Relaxed structures from a DFT study of ZnEt2 adsorbed on fluorinated α-Al2O3(0001), with 15.3 bridging F per nm²

They can include metastable forms and reference structures, such as a clean host or a free molecule. Learned potentials proposed many of the starting structures, and made any amorphous part.

A slab (Al42C4F42H10O42Zn), relaxed in r2SCAN+rVV10 with the first 28 atoms held:
141
Lattice="12.5758 0 0 -6.2879 10.891 0 0 0 30" pbc="T T F"
F 10.91 0.639 5
F 1.387 1.123 5.001
F 3.873 1.349 5.001
F 6.419 2.195 5.001
F 9.472 2.679 5
F -0.618 2.905 5
F 1.928 3.751 5
F 4.981 4.235 5
F 7.466 4.461 5
F -2.563 5.307 5
F 0.489 5.791 5
F 2.975 6.017 5
F 5.521 6.863 5
F -4.002 7.347 5
F -1.516 7.573 5
F 1.03 8.419 5.001
F 4.082 8.903 5
F 6.568 9.129 5
F -3.462 9.975 5
F -0.409 10.459 5
F 2.077 10.684 5
Al 5.391 1.038 5.824
Al 0.899 2.593 5.824
Al 8.984 4.149 5.824
Al 4.492 5.705 5.824
Al 0.001 7.261 5.824
Al -4.49 8.817 5.824
Al 3.594 10.373 5.824
Al 2.696 0.519 6.153
Al 10.78 2.075 6.152
Al 6.289 3.631 6.153
Al 1.797 5.186 6.152
Al -2.694 6.742 6.152
Al 5.39 8.298 6.152
Al 0.899 9.854 6.153
O 4.28 0.076 7.066
O 6.779 0.556 7.066
O 9.605 0.924 7.066
O -0.212 1.632 7.066
O 2.287 2.112 7.066
O 5.114 2.48 7.066
O 7.873 3.188 7.066
O 10.371 3.668 7.066
O 0.622 4.036 7.066
O 3.381 4.744 7.066
O 5.88 5.223 7.066
O 8.706 5.592 7.066
O -1.11 6.3 7.066
O 1.388 6.779 7.066
O 4.215 7.147 7.066
O 6.975 7.856 7.066
O -3.103 8.335 7.065
O -0.276 8.703 7.066
O 2.484 9.412 7.066
O 4.982 9.891 7.066
O -4.767 10.259 7.066
Al 0.001 0 7.882
Al 8.086 1.556 7.882
Al 3.594 3.112 7.881
Al -0.898 4.668 7.881
Al 7.187 6.223 7.88
Al 2.695 7.779 7.882
Al -1.796 9.336 7.88
Al 5.392 1.038 8.425
Al 0.898 2.594 8.425
Al 8.983 4.149 8.426
Al 4.492 5.705 8.426
Al 0.001 7.261 8.426
Al -4.491 8.816 8.425
Al 3.595 10.372 8.426
O 8.362 0.113 9.241
O 11.189 0.482 9.242
O 1.112 0.961 9.24
O 3.871 1.669 9.241
O 6.697 2.038 9.242
O 9.197 2.517 9.242
O -0.622 3.225 9.241
O 2.205 3.594 9.243
O 4.705 4.073 9.242
O 7.464 4.78 9.242
O -2.286 5.15 9.242
O 0.214 5.629 9.242
O 2.972 6.335 9.243
O 5.799 6.705 9.241
O 8.299 7.185 9.242
O -1.521 7.891 9.243
O 1.309 8.261 9.24
O 3.808 8.74 9.242
O 6.565 9.448 9.242
O -3.182 9.816 9.24
O -0.684 10.297 9.241
Al 2.696 0.519 10.155
Al 10.78 2.074 10.163
Al 6.288 3.629 10.164
Al 1.797 5.187 10.165
Al -2.695 6.742 10.161
Al 5.39 8.298 10.162
Al 0.902 9.854 10.161
Al 0.001 0 10.479
Al 8.086 1.555 10.478
Al 3.593 3.112 10.477
Al -0.898 4.667 10.476
Al 7.187 6.222 10.475
Al 2.696 7.779 10.478
Al -1.792 9.336 10.475
F 7.055 0.4 11.31
F 9.601 1.242 11.311
F -0.482 1.472 11.307
F 2.565 1.954 11.31
F 5.107 2.797 11.311
F 7.599 3.024 11.311
F -1.927 3.513 11.31
F 0.616 4.354 11.311
F 3.107 4.579 11.312
F 6.158 5.068 11.311
F 8.701 5.914 11.313
F -1.385 6.136 11.309
F 1.666 6.625 11.311
F 4.212 7.465 11.31
F 6.702 7.691 11.308
F -2.823 8.184 11.317
F -0.276 9.016 11.3
F 2.212 9.249 11.31
F 5.261 9.735 11.312
F -4.765 10.572 11.3
F -2.282 10.805 11.309
H 7.021 9.07 13.422
H -1.006 7.558 13.464
H 0.856 0.759 13.602
H -0.952 10.129 13.591
H 11.956 0.089 14.287
Zn -3.282 9.542 14.333
C -5.212 9.587 14.324
C 0.471 0.105 14.389
C -0.722 8.111 14.361
H 0.373 8.155 14.374
C -1.35 9.51 14.403
H -1.029 7.506 15.217
H 6.994 8.987 15.163
H 0.695 0.596 15.338
H -1.049 10.021 15.325

A slab (Al42C4F42H10O42Zn), relaxed in r2SCAN+rVV10 with the first 28 atoms held:
141
Lattice="12.5758 0 0 -6.2879 10.891 0 0 0 30" pbc="T T F"
F 10.91 0.639 5
F 1.387 1.123 5.001
F 3.873 1.349 5.001
F 6.419 2.195 5.001
F 9.472 2.679 5
F -0.618 2.905 5
F 1.928 3.751 5
F 4.981 4.235 5
F 7.466 4.461 5
F -2.563 5.307 5
F 0.489 5.791 5
F 2.975 6.017 5
F 5.521 6.863 5
F -4.002 7.347 5
F -1.516 7.573 5
F 1.03 8.419 5.001
F 4.082 8.903 5
F 6.568 9.129 5
F -3.462 9.975 5
F -0.409 10.459 5
F 2.077 10.684 5
Al 5.391 1.038 5.824
Al 0.899 2.593 5.824
Al 8.984 4.149 5.824
Al 4.492 5.705 5.824
Al 0.001 7.261 5.824
Al -4.49 8.817 5.824
Al 3.594 10.373 5.824
Al 2.696 0.519 6.153
Al 10.78 2.075 6.152
Al 6.289 3.631 6.152
Al 1.797 5.186 6.152
Al -2.694 6.742 6.152
Al 5.39 8.298 6.152
Al 0.899 9.854 6.152
O 4.28 0.076 7.066
O 6.778 0.557 7.066
O 9.605 0.924 7.066
O -0.212 1.632 7.066
O 2.287 2.112 7.066
O 5.113 2.48 7.066
O 7.873 3.188 7.066
O 10.371 3.668 7.066
O 0.622 4.035 7.066
O 3.381 4.744 7.065
O 5.88 5.224 7.065
O 8.706 5.592 7.066
O -1.11 6.3 7.065
O 1.389 6.78 7.065
O 4.215 7.148 7.065
O 6.975 7.856 7.065
O -3.103 8.336 7.065
O -0.276 8.704 7.065
O 2.483 9.412 7.066
O 4.982 9.892 7.066
O -4.767 10.259 7.066
Al 0.001 0 7.881
Al 8.085 1.556 7.881
Al 3.594 3.112 7.88
Al -0.898 4.668 7.881
Al 7.187 6.224 7.879
Al 2.696 7.78 7.881
Al -1.795 9.335 7.881
Al 5.39 1.037 8.425
Al 0.899 2.593 8.426
Al 8.984 4.149 8.426
Al 4.492 5.705 8.425
Al 0.001 7.261 8.425
Al -4.489 8.817 8.425
Al 3.593 10.373 8.425
O 8.361 0.114 9.241
O 11.188 0.482 9.242
O 1.112 0.961 9.242
O 3.87 1.668 9.242
O 6.697 2.039 9.242
O 9.197 2.518 9.242
O -0.621 3.224 9.242
O 2.206 3.594 9.241
O 4.705 4.073 9.241
O 7.462 4.78 9.241
O -2.285 5.15 9.24
O 0.214 5.628 9.241
O 2.972 6.336 9.24
O 5.801 6.706 9.238
O 8.299 7.185 9.241
O -1.519 7.892 9.24
O 1.308 8.262 9.241
O 3.807 8.741 9.239
O 6.566 9.447 9.241
O -3.183 9.818 9.241
O -0.684 10.297 9.241
Al 2.696 0.518 10.163
Al 10.78 2.075 10.164
Al 6.287 3.63 10.16
Al 1.797 5.187 10.162
Al -2.692 6.743 10.161
Al 5.391 8.298 10.154
Al 0.9 9.855 10.163
Al 0 0 10.476
Al 8.085 1.557 10.477
Al 3.593 3.111 10.475
Al -0.897 4.668 10.477
Al 7.189 6.222 10.474
Al 2.695 7.78 10.477
Al -1.794 9.335 10.476
F 7.056 0.402 11.31
F 9.599 1.243 11.311
F -0.486 1.467 11.312
F 2.564 1.956 11.31
F 5.107 2.8 11.311
F 7.597 3.027 11.31
F -1.926 3.513 11.31
F 0.618 4.354 11.309
F 3.109 4.58 11.309
F 6.151 5.072 11.308
F 8.705 5.906 11.303
F -1.382 6.137 11.309
F 1.665 6.625 11.308
F 4.216 7.459 11.299
F 6.698 7.689 11.312
F -2.825 8.181 11.307
F -0.28 9.022 11.31
F 2.213 9.251 11.306
F 5.261 9.732 11.31
F -4.773 10.575 11.31
F -2.282 10.804 11.31
H -4.43 7.825 13.447
H 3.223 6.121 13.468
H 7.724 5.284 13.612
H 3.683 8.666 13.586
Zn 5.549 6.298 14.348
H -3.173 6.985 14.343
C 8.336 7.234 14.345
H 2.145 8.211 14.308
C 7.455 5.98 14.413
C 3.643 6.609 14.353
C 3.23 8.086 14.393
H 3.21 6.081 15.21
H -4.414 7.893 15.199
H 7.661 5.436 15.343
H 3.533 8.562 15.328

A slab (Al42C4F42H10O42Zn), relaxed in r2SCAN+rVV10 with the first 28 atoms held:
141
Lattice="12.5758 0 0 -6.2879 10.891 0 0 0 30" pbc="T T F"
F 10.91 0.639 5
F 1.387 1.123 5.001
F 3.873 1.349 5.001
F 6.419 2.195 5.001
F 9.472 2.679 5
F -0.618 2.905 5
F 1.928 3.751 5
F 4.981 4.235 5
F 7.466 4.461 5
F -2.563 5.307 5
F 0.489 5.791 5
F 2.975 6.017 5
F 5.521 6.863 5
F -4.002 7.347 5
F -1.516 7.573 5
F 1.03 8.419 5.001
F 4.082 8.903 5
F 6.568 9.129 5
F -3.462 9.975 5
F -0.409 10.459 5
F 2.077 10.684 5
Al 5.391 1.038 5.824
Al 0.899 2.593 5.824
Al 8.984 4.149 5.824
Al 4.492 5.705 5.824
Al 0.001 7.261 5.824
Al -4.49 8.817 5.824
Al 3.594 10.373 5.824
Al 2.696 0.519 6.154
Al 10.78 2.074 6.153
Al 6.289 3.631 6.153
Al 1.797 5.186 6.152
Al -2.694 6.742 6.153
Al 5.391 8.298 6.152
Al 0.899 9.854 6.153
O 4.28 0.077 7.067
O 6.778 0.556 7.067
O 9.604 0.924 7.067
O -0.212 1.632 7.067
O 2.287 2.112 7.067
O 5.113 2.48 7.067
O 7.873 3.188 7.067
O 10.371 3.667 7.066
O 0.621 4.036 7.066
O 3.381 4.744 7.066
O 5.88 5.224 7.067
O 8.706 5.592 7.066
O -1.11 6.3 7.066
O 1.388 6.78 7.066
O 4.215 7.148 7.066
O 6.975 7.856 7.066
O -3.103 8.336 7.066
O -0.276 8.704 7.067
O 2.483 9.412 7.067
O 4.981 9.891 7.067
O -4.768 10.259 7.067
Al 0.001 0 7.882
Al 8.085 1.556 7.883
Al 3.594 3.112 7.882
Al -0.898 4.668 7.881
Al 7.187 6.224 7.882
Al 2.696 7.779 7.881
Al -1.796 9.336 7.883
Al 5.39 1.038 8.427
Al 0.898 2.593 8.426
Al 8.983 4.149 8.427
Al 4.494 5.705 8.426
Al 0 7.262 8.426
Al -4.491 8.817 8.426
Al 3.594 10.373 8.427
O 8.362 0.113 9.244
O 11.188 0.483 9.243
O 1.112 0.961 9.243
O 3.87 1.669 9.244
O 6.697 2.038 9.244
O 9.197 2.517 9.243
O -0.62 3.225 9.244
O 2.205 3.594 9.242
O 4.705 4.073 9.243
O 7.464 4.78 9.243
O -2.286 5.15 9.241
O 0.215 5.629 9.243
O 2.972 6.338 9.24
O 5.799 6.706 9.243
O 8.298 7.185 9.243
O -1.52 7.894 9.242
O 1.307 8.262 9.243
O 3.808 8.741 9.244
O 6.565 9.448 9.243
O -3.184 9.818 9.243
O -0.684 10.297 9.244
Al 2.695 0.519 10.164
Al 10.78 2.074 10.164
Al 6.289 3.631 10.166
Al 1.797 5.188 10.154
Al -2.695 6.744 10.163
Al 5.392 8.298 10.165
Al 0.899 9.854 10.166
Al 0.001 0 10.478
Al 8.085 1.556 10.479
Al 3.594 3.113 10.479
Al -0.899 4.67 10.478
Al 7.189 6.224 10.479
Al 2.697 7.781 10.475
Al -1.796 9.336 10.48
F 7.057 0.401 11.314
F 9.6 1.243 11.313
F -0.485 1.469 11.313
F 2.56 1.959 11.31
F 5.107 2.801 11.315
F 7.599 3.024 11.313
F -1.928 3.513 11.31
F 0.617 4.357 11.317
F 3.106 4.588 11.302
F 6.159 5.069 11.31
F 8.703 5.91 11.312
F -1.382 6.142 11.303
F 1.671 6.623 11.312
F 4.21 7.465 11.313
F 6.701 7.692 11.313
F -2.826 8.181 11.312
F -0.281 9.021 11.313
F 2.209 9.247 11.314
F 5.26 9.736 11.313
F -4.773 10.579 11.313
F -2.283 10.806 11.312
H 4.501 5.282 13.385
H 0.022 6.695 13.425
H 3.103 3.129 13.649
H -1.42 4.561 13.65
H 5.356 4.03 14.276
C 4.477 4.684 14.299
H -2.193 5.986 14.327
C -0.002 6.093 14.339
C 3.171 3.89 14.435
Zn 1.578 4.982 14.367
C -1.327 5.324 14.427
H 4.614 5.374 15.134
H 0.063 6.809 15.165
H 3.173 3.331 15.377
H -1.428 4.806 15.384

The free adsorbate (C4H10Zn), relaxed in r2SCAN+rVV10:
15
C4H10Zn
Zn 0 0.001 0.011
C 2.54 -1.439 -0.023
C 1.929 -0.035 0.065
H 3.633 -1.411 0.012
H 2.21 -2.077 0.8
H 2.263 -1.946 -0.95
H 2.309 0.589 -0.752
H 2.258 0.459 0.986
C -2.541 1.44 0.002
C -1.928 0.034 -0.041
H -2.216 2.05 -0.844
H -3.634 1.409 -0.027
H -2.261 1.978 0.91
H -2.305 -0.563 0.797
H -2.258 -0.49 -0.945
